Relaxed structures from a DFT study of NMe3 adsorbed on Ru(0001), with a quarter layer of O in hcp hollows (2×2)

They can include metastable forms and reference structures, such as a clean host or a free molecule. Learned potentials proposed many of the starting structures, and made any amorphous part.

A slab (C3H9NO4Ru64), relaxed in r2SCAN+rVV10 with the first 32 atoms held:
81
Lattice="10.788 0 0 -5.394 9.3427 0 0 0 28" pbc="T T F"
Ru 0 1.557 5
Ru 2.697 1.557 5
Ru 5.394 1.557 5
Ru 8.091 1.557 5
Ru -1.349 3.893 5
Ru 1.349 3.893 5
Ru 4.045 3.893 5
Ru 6.743 3.893 5
Ru -2.697 6.229 5
Ru 0 6.229 5
Ru 2.697 6.229 5
Ru 5.394 6.229 5
Ru -4.045 8.564 5
Ru -1.349 8.564 5
Ru 1.349 8.564 5
Ru 4.045 8.564 5
Ru 1.349 0.779 7.126
Ru 4.045 0.779 7.126
Ru 6.743 0.779 7.126
Ru 9.44 0.779 7.126
Ru 0 3.114 7.126
Ru 2.697 3.114 7.126
Ru 5.394 3.114 7.126
Ru 8.091 3.114 7.126
Ru -1.349 5.45 7.126
Ru 1.349 5.45 7.126
Ru 4.045 5.45 7.126
Ru 6.743 5.45 7.126
Ru -2.697 7.786 7.126
Ru 0 7.786 7.126
Ru 2.697 7.786 7.126
Ru 5.394 7.786 7.126
Ru 0.009 1.554 9.215
Ru 5.399 1.554 9.214
Ru -2.69 6.225 9.209
Ru 2.704 6.223 9.215
Ru 2.701 1.545 9.285
Ru 8.096 1.528 9.266
Ru -1.321 3.904 9.268
Ru 1.34 3.898 9.282
Ru 4.058 3.896 9.285
Ru 6.719 3.908 9.265
Ru 0.003 6.199 9.268
Ru 5.4 6.2 9.269
Ru -4.017 8.574 9.269
Ru -1.373 8.578 9.265
Ru 1.376 8.575 9.266
Ru 4.021 8.578 9.263
Ru 3.98 0.723 11.347
Ru 8.09 3.114 11.262
Ru -0.014 3.198 11.347
Ru 5.409 3.201 11.347
Ru 1.268 5.419 11.347
Ru 4.135 5.416 11.35
Ru 0.001 7.786 11.262
Ru 5.394 7.786 11.263
Ru 1.425 0.717 11.35
Ru 6.831 0.728 11.357
Ru 9.36 0.733 11.356
Ru 2.698 3.114 11.396
Ru -1.265 5.402 11.359
Ru 6.668 5.407 11.359
Ru -2.696 7.872 11.359
Ru 2.697 7.879 11.356
O -0.005 1.545 12.493
O 5.412 1.548 12.493
O -2.69 6.224 12.496
O 2.703 6.239 12.493
N 2.7 3.113 13.803
H 1.829 1.199 14.03
H 3.613 1.218 14.027
H 0.603 3.27 14.027
H 4.793 3.316 14.03
H 1.477 4.824 14.03
H 3.885 4.851 14.027
C 2.716 1.74 14.355
C 1.504 3.786 14.355
C 3.881 3.813 14.355
H 2.719 1.794 15.452
H 1.548 3.757 15.452
H 3.834 3.788 15.452

A slab (C3H9NO4Ru64), relaxed in r2SCAN+rVV10 with the first 32 atoms held:
81
Lattice="10.788 0 0 -5.394 9.3427 0 0 0 28" pbc="T T F"
Ru 0 1.557 5
Ru 2.697 1.557 5
Ru 5.394 1.557 5
Ru 8.091 1.557 5
Ru -1.349 3.893 5
Ru 1.349 3.893 5
Ru 4.045 3.893 5
Ru 6.743 3.893 5
Ru -2.697 6.229 5
Ru 0 6.229 5
Ru 2.697 6.229 5
Ru 5.394 6.229 5
Ru -4.045 8.564 5
Ru -1.349 8.564 5
Ru 1.349 8.564 5
Ru 4.045 8.564 5
Ru 1.349 0.779 7.126
Ru 4.045 0.779 7.126
Ru 6.743 0.779 7.126
Ru 9.44 0.779 7.126
Ru 0 3.114 7.126
Ru 2.697 3.114 7.126
Ru 5.394 3.114 7.126
Ru 8.091 3.114 7.126
Ru -1.349 5.45 7.126
Ru 1.349 5.45 7.126
Ru 4.045 5.45 7.126
Ru 6.743 5.45 7.126
Ru -2.697 7.786 7.126
Ru 0 7.786 7.126
Ru 2.697 7.786 7.126
Ru 5.394 7.786 7.126
Ru 0.017 1.548 9.231
Ru 5.397 1.549 9.218
Ru -2.689 6.23 9.218
Ru 2.706 6.224 9.212
Ru -1.377 8.581 9.249
Ru 2.688 1.527 9.278
Ru 8.088 1.529 9.26
Ru -1.326 3.91 9.259
Ru 1.327 3.905 9.264
Ru 4.071 3.903 9.278
Ru 6.712 3.911 9.264
Ru 0.006 6.196 9.262
Ru 5.398 6.201 9.277
Ru -4.023 8.587 9.278
Ru 1.38 8.576 9.262
Ru 4.025 8.577 9.264
Ru 0.009 7.781 11.249
Ru 4.008 0.733 11.326
Ru 9.345 0.737 11.339
Ru 2.696 3.115 11.273
Ru 8.089 3.115 11.256
Ru -0.01 3.218 11.338
Ru -2.676 7.841 11.326
Ru 5.393 7.786 11.273
Ru 6.829 0.726 11.363
Ru 5.393 3.203 11.365
Ru -1.259 5.402 11.363
Ru 1.277 5.407 11.359
Ru 4.135 5.399 11.369
Ru 6.665 5.406 11.365
Ru 2.699 7.87 11.359
Ru 1.47 0.709 11.555
O -0.108 1.621 12.479
O 5.409 1.562 12.51
O -2.693 6.213 12.509
O 2.707 6.223 12.501
N 1.861 0.477 13.912
H 3.968 0.285 13.957
H -2.321 8.085 13.951
H 2.79 2.358 14.07
H 6.08 8.08 14.052
H 10.575 0.266 14.248
H 1.017 2.383 14.256
C -2.309 9.108 14.328
C 1.925 1.835 14.488
C -4.683 9.088 14.479
H -2.267 9.079 15.425
H 2.047 1.771 15.577
H -4.57 9.003 15.568

A slab (C3H9NO4Ru64), relaxed in rev-vdW-DF2 with the first 32 atoms held:
81
Lattice="10.8452 0 0 -5.4226 9.3922 0 0 0 28.1484" pbc="T T F"
Ru 0 1.565 5.027
Ru 2.711 1.565 5.027
Ru 5.423 1.565 5.027
Ru 8.134 1.565 5.027
Ru -1.356 3.914 5.027
Ru 1.356 3.914 5.027
Ru 4.066 3.914 5.027
Ru 6.779 3.914 5.027
Ru -2.711 6.262 5.027
Ru 0 6.262 5.027
Ru 2.711 6.262 5.027
Ru 5.423 6.262 5.027
Ru -4.066 8.609 5.027
Ru -1.356 8.609 5.027
Ru 1.356 8.609 5.027
Ru 4.066 8.609 5.027
Ru 1.356 0.783 7.164
Ru 4.066 0.783 7.164
Ru 6.779 0.783 7.164
Ru 9.49 0.783 7.164
Ru 0 3.131 7.164
Ru 2.711 3.131 7.164
Ru 5.423 3.131 7.164
Ru 8.134 3.131 7.164
Ru -1.356 5.479 7.164
Ru 1.356 5.479 7.164
Ru 4.066 5.479 7.164
Ru 6.779 5.479 7.164
Ru -2.711 7.827 7.164
Ru 0 7.827 7.164
Ru 2.711 7.827 7.164
Ru 5.423 7.827 7.164
Ru 8.138 1.538 9.313
Ru 0.008 1.563 9.265
Ru 2.715 1.556 9.333
Ru 5.427 1.563 9.264
Ru -1.331 3.925 9.315
Ru 1.349 3.918 9.33
Ru 4.077 3.916 9.333
Ru 6.756 3.928 9.312
Ru 0.003 6.234 9.315
Ru 5.428 6.235 9.315
Ru -2.705 6.258 9.261
Ru 2.718 6.256 9.265
Ru -4.041 8.619 9.316
Ru -1.379 8.622 9.312
Ru 1.381 8.62 9.313
Ru 4.045 8.623 9.31
Ru 8.133 3.13 11.324
Ru 0.001 7.828 11.324
Ru 5.422 7.827 11.325
Ru 1.429 0.723 11.409
Ru 4.003 0.728 11.406
Ru 6.865 0.733 11.417
Ru 9.412 0.739 11.416
Ru -0.015 3.213 11.406
Ru 5.438 3.214 11.405
Ru -1.274 5.432 11.418
Ru 4.155 5.446 11.408
Ru 6.706 5.438 11.418
Ru 1.277 5.451 11.406
Ru -2.712 7.911 11.418
Ru 2.711 7.917 11.416
Ru 2.712 3.131 11.464
O -0.005 1.555 12.56
O 5.439 1.556 12.559
O -2.704 6.258 12.563
O 2.718 6.271 12.56
N 2.714 3.13 13.896
H 1.816 1.216 14.115
H 3.611 1.215 14.114
H 0.607 3.311 14.114
H 4.822 3.31 14.114
H 1.505 4.865 14.112
H 3.924 4.865 14.114
C 2.714 1.751 14.445
C 1.52 3.82 14.444
C 3.909 3.819 14.444
H 1.563 3.797 15.55
H 2.715 1.801 15.551
H 3.866 3.795 15.55

A slab (C3H9NO4Ru64), relaxed in vdW-DF2 with the first 32 atoms held:
81
Lattice="11.1785 0 0 -5.5893 9.6809 0 0 0 29.0136" pbc="T T F"
Ru 0 1.613 5.181
Ru 2.795 1.613 5.181
Ru 5.589 1.613 5.181
Ru 8.384 1.613 5.181
Ru -1.398 4.034 5.181
Ru 1.398 4.034 5.181
Ru 4.191 4.034 5.181
Ru 6.987 4.034 5.181
Ru -2.795 6.455 5.181
Ru 0 6.455 5.181
Ru 2.795 6.455 5.181
Ru 5.589 6.455 5.181
Ru -4.191 8.874 5.181
Ru -1.398 8.874 5.181
Ru 1.398 8.874 5.181
Ru 4.191 8.874 5.181
Ru 1.398 0.807 7.384
Ru 4.191 0.807 7.384
Ru 6.987 0.807 7.384
Ru 9.782 0.807 7.384
Ru 0 3.227 7.384
Ru 2.795 3.227 7.384
Ru 5.589 3.227 7.384
Ru 8.384 3.227 7.384
Ru -1.398 5.647 7.384
Ru 1.398 5.647 7.384
Ru 4.191 5.647 7.384
Ru 6.987 5.647 7.384
Ru -2.795 8.068 7.384
Ru 0 8.068 7.384
Ru 2.795 8.068 7.384
Ru 5.589 8.068 7.384
Ru 0.007 1.611 9.541
Ru 5.594 1.611 9.541
Ru 2.8 6.45 9.541
Ru -2.789 6.451 9.536
Ru 2.798 1.601 9.626
Ru 8.388 1.58 9.604
Ru -1.368 4.048 9.604
Ru 1.387 4.04 9.622
Ru 4.204 4.037 9.626
Ru 6.958 4.051 9.6
Ru 0.003 6.421 9.604
Ru 5.594 6.421 9.604
Ru -4.161 8.886 9.605
Ru -1.426 8.89 9.6
Ru 1.429 8.888 9.604
Ru 4.163 8.891 9.6
Ru 8.383 3.226 11.664
Ru 0 8.069 11.664
Ru 5.588 8.068 11.665
Ru 1.485 0.737 11.763
Ru 4.113 0.743 11.76
Ru 7.087 0.749 11.776
Ru 9.69 0.755 11.775
Ru 2.794 3.227 11.801
Ru -0.016 3.327 11.76
Ru 5.605 3.327 11.76
Ru -1.302 5.592 11.774
Ru 1.303 5.612 11.76
Ru 4.296 5.606 11.763
Ru 6.901 5.599 11.773
Ru -2.795 8.166 11.773
Ru 2.794 8.173 11.775
O 0.002 1.607 12.903
O 5.599 1.607 12.902
O -2.787 6.45 12.907
O 2.802 6.455 12.903
N 2.796 3.225 14.436
H 1.884 1.312 14.633
H 3.666 1.292 14.629
H 0.687 3.44 14.629
H 4.909 3.392 14.632
H 4.036 4.945 14.629
H 1.595 4.972 14.632
C 2.781 1.825 14.972
C 1.591 3.939 14.972
C 4.016 3.912 14.971
H 2.784 1.85 16.07
H 1.611 3.925 16.07
H 3.995 3.902 16.07
